Relaxed surfaces of Nb3Si2S2Se4F6 (P3)

Miller indices refer to the conventional cell with roughly a = 6.0 Å, c = 10.4 Å. A slab's termination, or an adsorbate's site, needn't be the most stable one. Unless it was free, the lattice is the bulk crystal's, which may come from another functional.

A (0001) slab (12 F, 6 Nb, 4 S, 8 Se and 4 Si atoms), relaxed in r2SCAN+rVV10 with the first 14 atoms held:
34
Lattice="5.9904 0 0 -2.9952 5.1878 0 0 0 33.2541" pbc="T T F"
S 0 0 13.006
Se 2.995 1.729 13.223
Se 0 3.459 13.176
Si 0 0 15.132
F 4.522 0.13 15.652
F 0.846 1.206 15.652
F 3.617 3.852 15.652
F -0.883 2.281 17.602
F 1.461 3.282 17.602
F -0.578 4.812 17.602
Si 0 3.459 18.126
Se 0 0 20.106
Se 2.995 1.729 20.063
S 0 3.459 20.263
F 0.632 2.132 7.395
F -1.465 3.574 7.395
F 0.833 4.669 7.395
Si 0 3.459 7.928
Se 2.995 1.729 9.836
Se 0 0 9.904
S 0 3.459 10.055
Nb 2.023 0.042 11.533
Nb 4.943 1.731 11.533
Nb 2.02 3.415 11.533
Nb 2.021 0.041 21.749
Nb 4.944 1.73 21.749
Nb 2.02 3.417 21.749
S 0 0 23.226
Se 2.995 1.729 23.446
Se 0 3.459 23.378
Si 0 0 25.354
F 0.629 1.328 25.886
F -2.159 3.979 25.886
F 1.53 5.068 25.886
